Relaxed structures from a DFT study of these cases:
- MoCl5 adsorbed on a full inhibitor layer of ethanol (bound by EtOH → C2H5O* + ½ H2; 4.7 per nm²) on bare Cu(111)
- the reaction MoCl5 → MoCl4* + Cl* at a full inhibitor layer of ethanol (bound by EtOH → C2H5O* + ½ H2; 4.7 per nm²) on bare Cu(111)
- the reaction [C2H5O]* + MoCl5 → Cl* + [C2H5O]MoCl4* at a full inhibitor layer of ethanol (bound by EtOH → C2H5O* + ½ H2; 4.7 per nm²) on bare Cu(111)
- MoCl5 adsorbed on a full inhibitor layer of ethanol (bound by EtOH → C2H5O* + ½ H2; 4.7 per nm²), less one molecule per cell, on bare Cu(111)

They can include metastable forms and reference structures, such as a clean host or a free molecule. Learned potentials proposed many of the starting structures, and made any amorphous part.

A slab (C14Cl5Cu108H35MoO7, net moment 2.7 μB), relaxed in r2SCAN+rVV10 with the first 54 atoms held:
170
Lattice="13.0813 0 0 -6.5407 11.3288 0 0 0 25" pbc="T T F"
Cu 2.907 0 6
Cu 7.267 0 6
Cu 11.628 0 6
Cu 0.727 1.259 6
Cu 5.087 1.259 6
Cu 9.448 1.259 6
Cu -1.454 2.518 6
Cu 2.907 2.518 6
Cu 7.267 2.518 6
Cu 0.727 3.776 6
Cu 5.087 3.776 6
Cu 9.448 3.776 6
Cu -1.454 5.035 6
Cu 2.907 5.035 6
Cu 7.267 5.035 6
Cu -3.634 6.294 6
Cu 0.727 6.294 6
Cu 5.087 6.294 6
Cu -1.454 7.553 6
Cu 2.907 7.553 6
Cu 7.267 7.553 6
Cu -3.634 8.811 6
Cu 0.727 8.811 6
Cu 5.087 8.811 6
Cu -5.814 10.07 6
Cu -1.453 10.07 6
Cu 2.907 10.07 6
Cu 1.454 0 8.056
Cu 5.814 0 8.056
Cu 10.174 0 8.056
Cu -0.727 1.259 8.056
Cu 3.634 1.259 8.056
Cu 7.994 1.259 8.056
Cu 1.454 2.518 8.056
Cu 5.814 2.518 8.056
Cu 10.174 2.518 8.056
Cu -0.727 3.776 8.056
Cu 3.634 3.776 8.056
Cu 7.994 3.776 8.056
Cu -2.907 5.035 8.056
Cu 1.454 5.035 8.056
Cu 5.814 5.035 8.056
Cu -0.727 6.294 8.056
Cu 3.634 6.294 8.056
Cu 7.994 6.294 8.056
Cu -2.907 7.553 8.056
Cu 1.454 7.553 8.056
Cu 5.814 7.553 8.056
Cu -5.087 8.811 8.056
Cu -0.727 8.811 8.056
Cu 3.634 8.811 8.056
Cu -2.907 10.07 8.056
Cu 1.454 10.07 8.056
Cu 5.814 10.07 8.056
Cu 2.181 1.251 10.13
Cu 6.532 1.265 10.096
Cu 10.905 1.259 10.11
Cu 0.007 2.5 10.121
Cu 4.347 2.504 10.113
Cu 8.713 2.494 10.063
Cu 2.156 3.747 10.094
Cu 6.552 3.772 10.115
Cu 10.9 3.769 10.096
Cu -0.001 5.029 10.118
Cu 4.363 5.037 10.073
Cu 8.71 5.031 10.11
Cu 2.162 6.295 10.077
Cu 6.521 6.266 10.104
Cu -0.023 7.542 10.092
Cu 4.338 7.55 10.124
Cu 8.725 7.542 10.09
Cu -2.176 8.823 10.121
Cu 2.177 8.81 10.1
Cu 6.526 8.789 10.117
Cu -4.352 10.049 10.092
Cu 4.359 10.047 10.075
Cu -0.026 10.063 10.123
Cu -2.191 11.308 10.144
Cu 2.171 11.313 10.121
Cu 6.535 11.327 10.077
Cu -2.185 6.271 10.153
Cu 2.889 5.012 12.043
Cu 11.637 0.004 12.087
Cu 9.47 1.24 12.127
Cu 5.046 1.304 12.12
Cu 7.237 2.529 12.13
Cu 11.623 2.466 12.138
Cu 9.432 3.742 12.071
Cu 5.079 3.801 12.102
Cu 0.715 6.268 12.138
Cu -1.459 7.537 12.143
Cu 7.249 7.545 12.101
Cu -3.663 8.78 12.138
Cu 0.721 8.835 12.095
Cu 7.253 10.002 12.062
Cu 2.901 10.051 12.141
Cu 0.788 11.322 12.134
Cu 0.695 1.26 12.16
Cu 2.904 2.533 12.209
Cu 0.78 3.779 12.16
Cu 7.223 5.028 12.184
Cu -1.48 5.05 12.2
Cu -3.599 6.249 12.173
Cu 5.03 6.293 12.154
Cu 2.889 7.533 12.151
Cu 5.095 8.783 12.179
Cu -3.636 11.315 12.16
Cu -1.477 10.034 12.271
O 5.887 0.14 13.475
O -0.699 3.701 13.509
O 8.036 6.338 13.549
O -5.182 11.211 13.511
O 8.703 2.413 13.557
O -2.331 8.635 13.649
O 4.331 10.241 13.551
Cl 1.245 7.661 13.99
Cl 5.91 3.871 14.367
Mo 3.681 4.678 14.413
Cl 4.551 6.968 14.369
Cl 2.982 2.367 14.539
H 9.85 0.244 14.737
H 9.07 4.076 14.709
H 6.68 10.037 14.689
H 10.299 2.811 14.772
C 9.224 2.993 14.762
C 7.887 6.986 14.824
H -4.522 7.841 14.819
C -5.428 10.539 14.758
C 4.16 10.887 14.823
C 5.942 0.349 14.889
C -0.44 3.564 14.92
H -2.534 7.035 14.929
H 6.867 7.368 14.893
C -2.07 8.025 14.922
H -4.667 9.765 14.852
H 11.587 0.173 15.024
H -0.992 7.864 14.995
H 6.271 1.375 15.059
H 0.633 3.433 15.066
H 1.332 10.778 15.094
H 4.923 0.267 15.279
H -0.933 2.648 15.268
H -0.411 5.661 15.334
H 0.002 9.673 15.42
H -2.006 4.902 15.522
C 0.34 10.7 15.545
C -0.934 4.768 15.675
H 3.09 9.245 15.725
H 0.511 0.985 15.838
C 3.938 9.897 15.941
C 1.146 0.109 15.973
C 8.614 2.457 16.038
H 7.499 5.246 16.047
C 8.163 6.109 16.022
H -2.232 9.877 16.025
H 8.728 1.376 16.115
H 7.557 2.705 16.123
H 9.197 5.762 16.054
C -2.524 8.833 16.122
H 4.816 9.267 16.093
H 2.154 0.455 16.196
Cl 2.381 5.224 16.259
H -3.6 8.795 16.287
H 0.427 10.911 16.614
H -0.738 4.651 16.743
H -5.765 10.874 16.834
H 9.134 2.912 16.887
H 7.984 6.696 16.927
H 3.736 10.436 16.871
H -2.04 8.432 17.017

A slab (C14Cu108H35O7), relaxed in r2SCAN+rVV10 with the first 54 atoms held:
164
Lattice="13.0813 0 0 -6.5407 11.3288 0 0 0 25" pbc="T T F"
Cu 2.907 0 6
Cu 7.267 0 6
Cu 11.628 0 6
Cu 0.727 1.259 6
Cu 5.087 1.259 6
Cu 9.448 1.259 6
Cu -1.454 2.518 6
Cu 2.907 2.518 6
Cu 7.267 2.518 6
Cu 0.727 3.776 6
Cu 5.087 3.776 6
Cu 9.448 3.776 6
Cu -1.454 5.035 6
Cu 2.907 5.035 6
Cu 7.267 5.035 6
Cu -3.634 6.294 6
Cu 0.727 6.294 6
Cu 5.087 6.294 6
Cu -1.454 7.553 6
Cu 2.907 7.553 6
Cu 7.267 7.553 6
Cu -3.634 8.811 6
Cu 0.727 8.811 6
Cu 5.087 8.811 6
Cu -5.814 10.07 6
Cu -1.453 10.07 6
Cu 2.907 10.07 6
Cu 1.454 0 8.056
Cu 5.814 0 8.056
Cu 10.174 0 8.056
Cu -0.727 1.259 8.056
Cu 3.634 1.259 8.056
Cu 7.994 1.259 8.056
Cu 1.454 2.518 8.056
Cu 5.814 2.518 8.056
Cu 10.174 2.518 8.056
Cu -0.727 3.776 8.056
Cu 3.634 3.776 8.056
Cu 7.994 3.776 8.056
Cu -2.907 5.035 8.056
Cu 1.454 5.035 8.056
Cu 5.814 5.035 8.056
Cu -0.727 6.294 8.056
Cu 3.634 6.294 8.056
Cu 7.994 6.294 8.056
Cu -2.907 7.553 8.056
Cu 1.454 7.553 8.056
Cu 5.814 7.553 8.056
Cu -5.087 8.811 8.056
Cu -0.727 8.811 8.056
Cu 3.634 8.811 8.056
Cu -2.907 10.07 8.056
Cu 1.454 10.07 8.056
Cu 5.814 10.07 8.056
Cu 2.172 1.247 10.081
Cu 6.546 1.252 10.123
Cu 10.908 1.254 10.127
Cu 0.003 2.505 10.114
Cu 4.364 2.486 10.098
Cu 8.709 2.497 10.08
Cu 2.156 3.774 10.099
Cu 6.542 3.766 10.136
Cu 10.899 3.772 10.101
Cu -0.02 5.022 10.092
Cu 4.347 5.016 10.061
Cu 8.707 5.031 10.113
Cu 2.169 6.279 10.073
Cu 6.533 6.269 10.076
Cu -0.032 7.539 10.09
Cu 8.721 7.546 10.095
Cu 4.358 7.55 10.095
Cu -2.183 8.821 10.117
Cu 2.187 8.808 10.087
Cu 6.531 8.803 10.136
Cu -4.361 10.044 10.114
Cu -0.013 10.061 10.094
Cu 4.362 10.059 10.09
Cu -2.177 11.319 10.128
Cu 2.179 11.309 10.133
Cu 6.536 11.322 10.109
Cu -2.196 6.278 10.158
Cu 2.94 0.022 12.097
Cu 11.641 0.008 12.141
Cu 9.458 1.217 12.136
Cu 0.731 1.295 12.142
Cu 11.632 2.462 12.145
Cu 2.907 2.559 12.096
Cu 0.781 3.8 12.142
Cu 5.033 3.787 12.128
Cu 9.454 3.785 12.075
Cu 2.895 5.037 12.131
Cu 0.739 6.305 12.104
Cu 5.019 6.257 12.081
Cu 2.883 7.497 12.116
Cu 7.232 7.535 12.096
Cu 0.755 8.757 12.081
Cu 7.251 9.985 12.148
Cu 0.789 11.286 12.149
Cu 5.038 1.342 12.194
Cu 7.213 2.534 12.185
Cu 7.162 4.996 12.181
Cu -1.457 5.089 12.199
Cu 9.455 6.261 12.17
Cu -1.424 7.561 12.172
Cu 5.075 8.718 12.177
Cu -3.653 8.775 12.161
Cu -1.446 10.027 12.165
Cu 2.876 10.001 12.167
O 5.844 0.022 13.486
O 8.81 2.535 13.507
O -0.723 3.723 13.527
O 4.388 10.065 13.521
O -5.064 11.285 13.472
O 7.87 6.266 13.554
O -2.431 8.546 13.718
H -2.844 6.738 14.64
H 6.214 6.769 14.666
H 3.426 1.199 14.765
C 9.216 2.795 14.847
C 7.306 6.725 14.783
C -2.3 7.674 14.835
H 0.139 9.146 14.773
H 0.814 3.516 14.878
C -0.282 3.555 14.875
H -1.241 7.402 14.934
C 4.305 10.037 14.94
C -0.734 11.107 14.887
C -4.775 11.161 14.862
H 10.223 2.386 14.991
H 9.279 3.88 14.982
H 7.654 7.751 14.96
H 2.712 8.585 14.988
H -4.193 10.245 14.998
H 1.31 10.453 14.972
H 4.328 7.892 15.126
H -1.729 10.732 15.139
H -0.647 2.589 15.246
H 1.927 1.93 15.342
C 0.322 10.1 15.278
H 3.7 10.893 15.269
H 5.957 0.728 15.409
C 2.536 1.027 15.378
H -0.292 5.625 15.418
C 3.703 8.737 15.425
H 5.314 10.167 15.35
H -5.721 11.051 15.407
H 7.24 2.561 15.65
H -1.824 4.793 15.738
H 8.246 1.109 15.768
C 8.252 2.197 15.842
C -0.738 4.689 15.76
H 7.266 4.824 15.778
C 7.65 5.83 15.95
H 8.729 5.774 16.103
H -3.835 8.493 16.139
C -2.769 8.264 16.151
H 2.853 0.862 16.411
H -2.222 9.174 16.401
H 0.33 9.929 16.358
H 3.608 8.736 16.514
H -0.422 4.515 16.792
H 8.532 2.474 16.862
H 7.194 6.22 16.864
H -2.592 7.538 16.949

A slab (C14Cl5Cu108H35MoO7, net moment 2 μB), relaxed in r2SCAN+rVV10 with the first 54 atoms held:
170
Lattice="13.0813 0 0 -6.5407 11.3288 0 0 0 25" pbc="T T F"
Cu 2.907 0 6
Cu 7.267 0 6
Cu 11.628 0 6
Cu 0.727 1.259 6
Cu 5.087 1.259 6
Cu 9.448 1.259 6
Cu -1.454 2.518 6
Cu 2.907 2.518 6
Cu 7.267 2.518 6
Cu 0.727 3.776 6
Cu 5.087 3.776 6
Cu 9.448 3.776 6
Cu -1.454 5.035 6
Cu 2.907 5.035 6
Cu 7.267 5.035 6
Cu -3.634 6.294 6
Cu 0.727 6.294 6
Cu 5.087 6.294 6
Cu -1.454 7.553 6
Cu 2.907 7.553 6
Cu 7.267 7.553 6
Cu -3.634 8.811 6
Cu 0.727 8.811 6
Cu 5.087 8.811 6
Cu -5.814 10.07 6
Cu -1.453 10.07 6
Cu 2.907 10.07 6
Cu 1.454 0 8.056
Cu 5.814 0 8.056
Cu 10.174 0 8.056
Cu -0.727 1.259 8.056
Cu 3.634 1.259 8.056
Cu 7.994 1.259 8.056
Cu 1.454 2.518 8.056
Cu 5.814 2.518 8.056
Cu 10.174 2.518 8.056
Cu -0.727 3.776 8.056
Cu 3.634 3.776 8.056
Cu 7.994 3.776 8.056
Cu -2.907 5.035 8.056
Cu 1.454 5.035 8.056
Cu 5.814 5.035 8.056
Cu -0.727 6.294 8.056
Cu 3.634 6.294 8.056
Cu 7.994 6.294 8.056
Cu -2.907 7.553 8.056
Cu 1.454 7.553 8.056
Cu 5.814 7.553 8.056
Cu -5.087 8.811 8.056
Cu -0.727 8.811 8.056
Cu 3.634 8.811 8.056
Cu -2.907 10.07 8.056
Cu 1.454 10.07 8.056
Cu 5.814 10.07 8.056
Cu 2.181 1.236 10.095
Cu 6.514 1.248 10.081
Cu 10.897 1.235 10.128
Cu -0.025 2.529 10.129
Cu 4.341 2.495 10.082
Cu 8.723 2.503 10.08
Cu 2.172 3.749 10.112
Cu 6.548 3.781 10.094
Cu 10.883 3.754 10.084
Cu 0.006 5.031 10.103
Cu 4.33 5.016 10.085
Cu 8.718 5.023 10.131
Cu -2.206 6.294 10.12
Cu 2.161 6.281 10.121
Cu 6.55 6.283 10.073
Cu 0.003 7.52 10.109
Cu -4.36 7.555 10.119
Cu 4.362 7.562 10.112
Cu -2.191 8.792 10.108
Cu 2.165 8.796 10.096
Cu 6.518 8.79 10.139
Cu -0.008 10.043 10.079
Cu 4.353 10.047 10.13
Cu -4.361 10.063 10.145
Cu -2.191 11.314 10.097
Cu 2.192 11.315 10.122
Cu 6.525 11.309 10.07
Cu 7.232 0.002 12.092
Cu 11.607 0.03 12.139
Cu 0.717 1.258 12.057
Cu 5.148 1.251 12.145
Cu 7.241 2.493 12.076
Cu 2.878 2.553 12.136
Cu 5.095 3.76 12.079
Cu 9.414 3.785 12.137
Cu -1.483 5.012 12.061
Cu 5.09 6.244 12.056
Cu -1.488 7.516 12.144
Cu 2.894 7.477 12.103
Cu 7.243 7.56 12.11
Cu 0.697 8.843 12.117
Cu -5.76 10.07 12.12
Cu -1.444 10.074 12.092
Cu 9.372 1.198 12.163
Cu -1.416 2.512 12.185
Cu 0.678 3.727 12.182
Cu 7.212 4.944 12.175
Cu 2.993 5.014 12.159
Cu -3.589 6.275 12.208
Cu 0.684 6.298 12.211
Cu -3.609 8.801 12.193
Cu 2.831 10.1 12.16
Cu -3.644 11.3 12.188
Cu 5.088 8.726 12.273
O 3.669 1.334 13.484
O 10.124 2.477 13.493
O 1.542 4.956 13.507
O 7.912 6.284 13.475
O 3.339 8.745 13.517
O 5.918 10.179 13.497
Cl -0.115 7.821 14.016
Cl -3.398 9.422 14.448
H 1.231 0.407 14.626
H 5.592 2.788 14.706
H 5.69 7.142 14.693
H -0.368 1.151 14.836
C 3.977 1.381 14.882
H 8.039 1.548 14.923
C 9.979 2.487 14.912
H 7.995 3.32 14.903
C 1.567 4.971 14.937
H 5.784 5.383 14.901
C 7.694 6.391 14.885
C 3.076 8.711 14.923
H 1.556 10.226 14.908
C 6.179 10.331 14.895
H 4.009 3.535 14.975
H 4.629 0.537 15.108
H 1.636 2.83 15.116
H 2.363 7.908 15.134
H 3.203 10.848 15.115
C 0.283 0.337 15.17
C 4.643 2.686 15.244
H 0.009 3.512 15.164
C 6.222 6.336 15.214
H 8.134 7.332 15.223
H 6.835 9.518 15.217
H 10.512 1.621 15.322
C 8.522 2.451 15.311
H 10.465 3.39 15.295
H 2.598 5.152 15.264
H 0.959 5.812 15.283
H 3.051 1.241 15.449
H 8.238 5.577 15.373
H 4.012 8.471 15.44
C 2.52 10.036 15.385
H 5.233 10.247 15.437
C 1.043 3.668 15.486
H -1.461 5.253 15.682
O -2.407 6.985 16.068
H 0.49 0.463 16.235
H 4.849 2.728 16.317
H 6.064 6.46 16.288
H 8.414 2.457 16.398
H 2.369 10.044 16.467
H 1.072 3.661 16.579
C -1.754 5.816 16.576
Cl -0.818 10.154 16.582
Mo -2.561 8.684 16.786
H 9.495 4.738 16.948
H -0.847 6.109 17.112
C -2.668 5.009 17.47
Cl -4.631 9.244 17.581
H -2.164 4.09 17.778
H -2.923 5.579 18.363
Cl -1.818 8.068 18.906

A slab (C12ClCu108H30O6), relaxed in r2SCAN+rVV10 with the first 54 atoms held:
157
Lattice="13.0813 0 0 -6.5407 11.3288 0 0 0 25" pbc="T T F"
Cu 2.907 0 6
Cu 7.267 0 6
Cu 11.628 0 6
Cu 0.727 1.259 6
Cu 5.087 1.259 6
Cu 9.448 1.259 6
Cu -1.454 2.518 6
Cu 2.907 2.518 6
Cu 7.267 2.518 6
Cu 0.727 3.776 6
Cu 5.087 3.776 6
Cu 9.448 3.776 6
Cu -1.454 5.035 6
Cu 2.907 5.035 6
Cu 7.267 5.035 6
Cu -3.634 6.294 6
Cu 0.727 6.294 6
Cu 5.087 6.294 6
Cu -1.454 7.553 6
Cu 2.907 7.553 6
Cu 7.267 7.553 6
Cu -3.634 8.811 6
Cu 0.727 8.811 6
Cu 5.087 8.811 6
Cu -5.814 10.07 6
Cu -1.453 10.07 6
Cu 2.907 10.07 6
Cu 1.454 0 8.056
Cu 5.814 0 8.056
Cu 10.174 0 8.056
Cu -0.727 1.259 8.056
Cu 3.634 1.259 8.056
Cu 7.994 1.259 8.056
Cu 1.454 2.518 8.056
Cu 5.814 2.518 8.056
Cu 10.174 2.518 8.056
Cu -0.727 3.776 8.056
Cu 3.634 3.776 8.056
Cu 7.994 3.776 8.056
Cu -2.907 5.035 8.056
Cu 1.454 5.035 8.056
Cu 5.814 5.035 8.056
Cu -0.727 6.294 8.056
Cu 3.634 6.294 8.056
Cu 7.994 6.294 8.056
Cu -2.907 7.553 8.056
Cu 1.454 7.553 8.056
Cu 5.814 7.553 8.056
Cu -5.087 8.811 8.056
Cu -0.727 8.811 8.056
Cu 3.634 8.811 8.056
Cu -2.907 10.07 8.056
Cu 1.454 10.07 8.056
Cu 5.814 10.07 8.056
Cu 2.185 1.238 10.094
Cu 6.51 1.247 10.084
Cu 10.892 1.234 10.134
Cu -0.026 2.523 10.128
Cu 4.339 2.489 10.089
Cu 8.72 2.499 10.081
Cu 2.175 3.747 10.13
Cu 6.543 3.779 10.098
Cu 10.883 3.752 10.082
Cu 0.002 5.016 10.079
Cu 4.327 5.01 10.092
Cu 8.711 5.014 10.129
Cu -2.203 6.299 10.122
Cu 2.178 6.279 10.117
Cu 6.542 6.277 10.08
Cu 0.003 7.524 10.114
Cu 8.707 7.532 10.078
Cu 4.353 7.555 10.122
Cu -2.177 8.795 10.082
Cu 2.162 8.793 10.111
Cu 6.517 8.783 10.13
Cu -0.01 10.045 10.082
Cu 4.348 10.044 10.127
Cu -4.379 10.075 10.117
Cu -2.181 11.3 10.122
Cu 2.192 11.314 10.124
Cu 6.518 11.307 10.074
Cu 7.237 0.012 12.078
Cu 11.61 0.024 12.138
Cu 0.72 1.255 12.057
Cu 7.235 2.497 12.081
Cu 5.09 3.76 12.092
Cu 9.421 3.788 12.12
Cu -1.473 5.028 12.058
Cu 5.081 6.239 12.07
Cu 0.681 6.301 12.125
Cu 2.89 7.483 12.144
Cu 7.255 7.55 12.113
Cu -3.636 8.8 12.058
Cu 0.709 8.809 12.132
Cu -5.754 10.057 12.135
Cu -1.459 10.055 12.141
Cu 9.376 1.211 12.185
Cu 5.145 1.252 12.155
Cu -1.415 2.515 12.185
Cu 2.893 2.522 12.161
Cu 0.688 3.72 12.176
Cu 7.21 4.948 12.19
Cu 2.984 5.001 12.187
Cu -3.584 6.288 12.18
Cu -1.483 7.515 12.168
Cu 5.075 8.714 12.231
Cu 2.834 10.111 12.163
Cu -3.654 11.259 12.183
O 3.664 1.23 13.525
O 10.127 2.526 13.519
O 1.445 5.059 13.498
O 7.967 6.279 13.501
O 5.872 10.11 13.495
O 3.159 8.784 13.59
Cl -0.74 8.792 14.079
H 1.095 0.382 14.682
H 5.558 2.641 14.822
H 7.964 3.446 14.797
H -0.53 1.028 14.931
C 3.942 1.222 14.923
C 9.974 2.688 14.924
C 1.349 5.118 14.92
C 7.884 6.441 14.913
H 5.835 7.104 14.881
C 6.119 10.207 14.891
H 1.487 10.472 14.912
H 8.065 1.698 15.048
C 2.781 8.757 14.961
H 4.587 0.362 15.141
H 3.973 3.37 15.107
H -0.062 3.506 15.09
H 6.029 5.365 15.138
H 1.943 8.063 15.099
C 0.159 0.233 15.23
H 1.628 2.999 15.185
H 10.431 3.645 15.213
H 0.623 5.896 15.188
H 8.316 7.415 15.173
H 6.814 9.409 15.18
H 3.181 10.859 15.24
C 4.608 2.513 15.349
C 8.514 2.657 15.32
H 2.325 5.419 15.321
H 10.524 1.887 15.435
H 8.499 5.669 15.391
C 6.448 6.346 15.381
H 5.179 10.043 15.43
C 2.384 10.138 15.44
H 3.001 1.079 15.468
C 0.922 3.78 15.48
H 3.629 8.37 15.545
H 0.36 0.326 16.301
H 4.801 2.513 16.425
H 8.4 2.805 16.397
H 6.379 6.498 16.462
H 2.173 10.132 16.513
H 0.872 3.812 16.571

A slab (C12Cl5Cu108H30MoO6, net moment 2.8 μB), relaxed in r2SCAN+rVV10 with the first 54 atoms held:
162
Lattice="13.0813 0 0 -6.5407 11.3288 0 0 0 25" pbc="T T F"
Cu 2.907 0 6
Cu 7.267 0 6
Cu 11.628 0 6
Cu 0.727 1.259 6
Cu 5.087 1.259 6
Cu 9.448 1.259 6
Cu -1.454 2.518 6
Cu 2.907 2.518 6
Cu 7.267 2.518 6
Cu 0.727 3.776 6
Cu 5.087 3.776 6
Cu 9.448 3.776 6
Cu -1.454 5.035 6
Cu 2.907 5.035 6
Cu 7.267 5.035 6
Cu -3.634 6.294 6
Cu 0.727 6.294 6
Cu 5.087 6.294 6
Cu -1.454 7.553 6
Cu 2.907 7.553 6
Cu 7.267 7.553 6
Cu -3.634 8.811 6
Cu 0.727 8.811 6
Cu 5.087 8.811 6
Cu -5.814 10.07 6
Cu -1.453 10.07 6
Cu 2.907 10.07 6
Cu 1.454 0 8.056
Cu 5.814 0 8.056
Cu 10.174 0 8.056
Cu -0.727 1.259 8.056
Cu 3.634 1.259 8.056
Cu 7.994 1.259 8.056
Cu 1.454 2.518 8.056
Cu 5.814 2.518 8.056
Cu 10.174 2.518 8.056
Cu -0.727 3.776 8.056
Cu 3.634 3.776 8.056
Cu 7.994 3.776 8.056
Cu -2.907 5.035 8.056
Cu 1.454 5.035 8.056
Cu 5.814 5.035 8.056
Cu -0.727 6.294 8.056
Cu 3.634 6.294 8.056
Cu 7.994 6.294 8.056
Cu -2.907 7.553 8.056
Cu 1.454 7.553 8.056
Cu 5.814 7.553 8.056
Cu -5.087 8.811 8.056
Cu -0.727 8.811 8.056
Cu 3.634 8.811 8.056
Cu -2.907 10.07 8.056
Cu 1.454 10.07 8.056
Cu 5.814 10.07 8.056
Cu 8.691 0.01 10.066
Cu 2.165 1.231 10.126
Cu 6.521 1.231 10.096
Cu 10.891 1.238 10.072
Cu 0.019 2.503 10.139
Cu 4.346 2.501 10.067
Cu 8.742 2.498 10.102
Cu 2.173 3.763 10.109
Cu 6.549 3.772 10.082
Cu 10.896 3.782 10.077
Cu -0.018 5.023 10.139
Cu 4.339 5.04 10.116
Cu 8.706 5.031 10.107
Cu -2.189 6.287 10.135
Cu 2.157 6.284 10.114
Cu 6.531 6.273 10.086
Cu 4.361 7.53 10.105
Cu 8.714 7.535 10.124
Cu -2.186 8.797 10.079
Cu 2.154 8.764 10.067
Cu 6.538 8.8 10.133
Cu -4.362 10.07 10.128
Cu -0.003 10.054 10.135
Cu 4.375 10.052 10.065
Cu -2.203 11.312 10.122
Cu 6.529 11.322 10.108
Cu -0.018 7.533 10.161
Cu 2.867 10.059 11.949
Cu 9.439 1.23 12.148
Cu 5.175 1.265 12.113
Cu 7.274 2.509 12.067
Cu 11.609 2.506 12.055
Cu 2.888 2.552 12.103
Cu 9.411 3.694 12.105
Cu 5.104 3.753 12.058
Cu 2.981 5.032 12.147
Cu 2.929 7.552 12.126
Cu 7.255 7.551 12.134
Cu -3.696 8.771 12.125
Cu 5.057 8.826 12.141
Cu -1.437 10.086 12.107
Cu 5.034 11.321 12.116
Cu 0.646 1.268 12.212
Cu 0.675 3.707 12.196
Cu -1.446 5.007 12.182
Cu 7.254 4.966 12.172
Cu 0.702 6.318 12.199
Cu 5.074 6.263 12.174
Cu 9.409 6.288 12.176
Cu -1.465 7.529 12.183
Cu 0.759 8.794 12.217
Cu 7.217 10.023 12.155
Cu -3.664 11.285 12.222
Cu 0.743 11.322 12.212
O 3.734 1.357 13.446
O 10.098 4.902 13.526
O 1.526 4.983 13.485
O -2.276 8.961 13.489
O 6.586 6.322 13.555
O -5.454 11.268 13.629
Cl 10.414 0.673 14.282
Cl 4.064 8.424 14.276
Cl 6.962 0.376 14.546
Cl 0.688 8.251 14.521
Mo 2.243 10.114 14.476
H 8.625 2.82 14.639
H 4.211 3.695 14.616
H 5.666 2.71 14.845
H 7.841 4.392 14.847
H 6.165 10.435 14.84
C 3.824 1.59 14.85
C 9.994 4.469 14.891
C 1.618 5.007 14.915
C 6.739 6.696 14.932
C -2.436 9.278 14.877
C -5.992 11.014 14.938
H 6.587 7.778 15.013
H -3.249 10.007 14.962
H -0.265 1.664 15.052
C 4.624 2.832 15.15
H 10.82 3.779 15.091
H 2.805 1.685 15.232
C 8.681 3.775 15.167
H 2.251 4.172 15.231
H -0.406 5.673 15.152
H 2.103 5.942 15.209
H 7.772 6.484 15.226
H -3.619 7.538 15.247
H -1.513 9.747 15.229
H 4.288 0.719 15.32
H -0.188 3.918 15.27
C 0.248 4.884 15.528
H -2.961 5.342 15.537
H 4.756 6.065 15.475
H -5.273 10.391 15.483
H -1.894 7.345 15.621
C 0.261 0.961 15.701
C -2.74 8.033 15.665
C 5.78 5.958 15.834
H 6.026 4.899 15.885
H 1.166 1.443 16.07
H 4.604 3.054 16.22
H 8.578 3.569 16.236
H -0.385 0.746 16.555
H 0.299 4.963 16.616
H -2.937 8.272 16.713
H 5.829 6.373 16.843
Cl 2.593 10.116 16.804
